AgInSnTe4 (I-4)

The starting structure is a guess, made by putting other elements into another crystal's structure, and relaxing or resizing it with learned potentials.

How was it computed?
VASP relaxed the cell in HSE06, with PBE PAW potentials (Ag, In_d, Sn_d, Te_GW), a 500 eV cutoff, Gaussian smearing of 0.02 eV, 25% exact exchange screened at 0.2 1/Å, and energies, forces and stresses corrected to twice the k-points along each axis by r2SCAN's change. A copy was also relaxed with r2SCAN (VASP) and the machine-learned potential MACE-MPA-0.

Computing times, on virtual CPUs of a shared Intel Xeon server
Method | k-points | One run
HSE06 (VASP) | 3×3×3 | 5.1 min on 8 CPUs
r2SCAN (VASP) | 6×6×6 | 3.5 min on 8 CPUs
mTASK (VASP) | 6×6×6 | 33 min on 1 CPU
r2SCAN+rVV10 (VASP) | 6×6×6 | 10 min on 1 CPU
G0W0@r2SCAN (VASP) | 3×3×3 | 19 min on 16 CPUs
evGW0@r2SCAN (VASP) | 2×2×2 | 6.9 min on 16 CPUs
MACE-MPA-0 | n/a | under 1 s on 1 CPU
One run is the wall time to compute the 7-atom cell from scratch, at fixed geometry with those k-points, plus any analysis of its bands, orbitals and charges, which differs between methods. Semilocal runs correct the energies, forces and stresses of HSE06 (VASP) for a coarse k-mesh, and a single run's time leaves them out.

Spin-orbit coupling is left out of the properties listed below, though the crystal holds Te. The HSE06 k-mesh is coarse, which can put its gap about 0.05 eV off.

What does the calculation predict?
Method | Band gap (eV) | Formation energy (eV/atom) | Volume per atom (Å³) | Bulk modulus (GPa)
HSE06 | 1.37 | −0.319 | 35.16 | n/a
r2SCAN | 0.93 | −0.298 | 35.16 | n/a
MACE-MPA-0 | n/a | −0.255 | 35.96 | 22

In HSE06 the gap is direct; the valence edge is mainly Te p; the conduction edge is mainly Te p and Te s. The self-consistent evGW0@r2SCAN in the program VASP gives a band gap of 1.48 eV. PBEsol in the program GPAW disagrees on the band gap, giving 0.42 eV. Local-orbital LDA in the program SIESTA disagrees on the band gap, giving 0.53 eV.

What is known of its stability?
At 0 K, MACE-MPA-0 finds no imaginary vibration in a supercell of 56 atoms.

Where are the atoms?
The crystal is tetragonal, I-4 (No. 82), with a = 6.318 Å, c = 12.331 Å. Its sites are Ag 2a (0, 0, 0); In 2d (1/2, 0, 1/4); Sn 2b (0, 0, 1/2); Te 8g (0.223, 0.269, 0.3644).